Relaxed point defects in La3Au8Al3 (C2/m)

Each is one defect in a periodic cell, named by the atoms that it adds and removes. Nearby atoms may have rearranged, and its site needn't be the most stable one. Unless it was free, the lattice is the bulk crystal's, which may come from another functional.

One Al vacancy (Al11Au32La12), relaxed in r2SCAN:
55
Lattice="4.9848 -4.6007 -7.6559 1.5218 2.3004 -15.2809 13.4327 2.3004 -7.6867" pbc="T T T"
Al 17.44 -0.011 -26.82
Au 14.733 0.002 -26.281
Au 16.427 2.32 -25.588
Au 17.699 -0.001 -24.259
Au 12.759 2.295 -23.225
La 14.9 -0.027 -22.9
Au 12.048 -0.044 -21.719
La 10.195 2.321 -20.979
Al 7.704 0.02 -20.343
Au 13.452 2.273 -20.322
Au 6.737 -2.327 -19.732
Au 15.171 0.003 -19.584
Al 12.478 0.002 -19.173
Au 9.781 0.064 -18.696
Au 11.541 -2.294 -17.94
Al 17.209 -0.01 -17.932
Al 8.73 2.31 -17.907
Au 11.451 2.326 -17.935
Au 8.676 -2.328 -17.415
La 14.725 -2.309 -17.3
La 6.343 -0.144 -17.259
La 14.767 2.393 -17.27
Au 12.775 0.045 -16.605
Au 4.458 2.253 -16.522
Au 16.234 0.047 -15.609
Au 7.698 2.247 -15.604
La 9.907 -0.131 -15.34
Au 12.209 -2.285 -15.04
Au 3.745 -0.024 -14.997
Au 12.118 2.289 -15.038
Au 15.626 -2.275 -14.095
Au 7.101 -0.043 -14.071
La 13.667 0.023 -13.37
La 5.222 -2.33 -13.343
La 5.127 2.271 -13.186
Au 8.474 -2.299 -12.744
Al 11.18 -2.29 -12.71
Al 2.738 -0.039 -12.667
Au 8.49 2.324 -12.711
Al 11.158 2.299 -12.707
Au 10.17 0.001 -11.995
Al 7.512 -0.021 -11.514
Au 4.855 -0.094 -11.042
Au 13.198 2.3 -11.041
Al 12.22 0 -10.295
Au 6.489 -2.384 -10.223
La 9.75 -2.276 -9.653
Au 7.766 -0.02 -8.937
La 4.948 0.132 -7.699
Au 7.214 -2.31 -7.367
Au 2.199 0.036 -6.387
Au 3.496 -2.313 -4.957
Au 5.179 0.009 -4.324
Al 2.48 -0.002 -3.79
La 0.046 0.004 -0.044
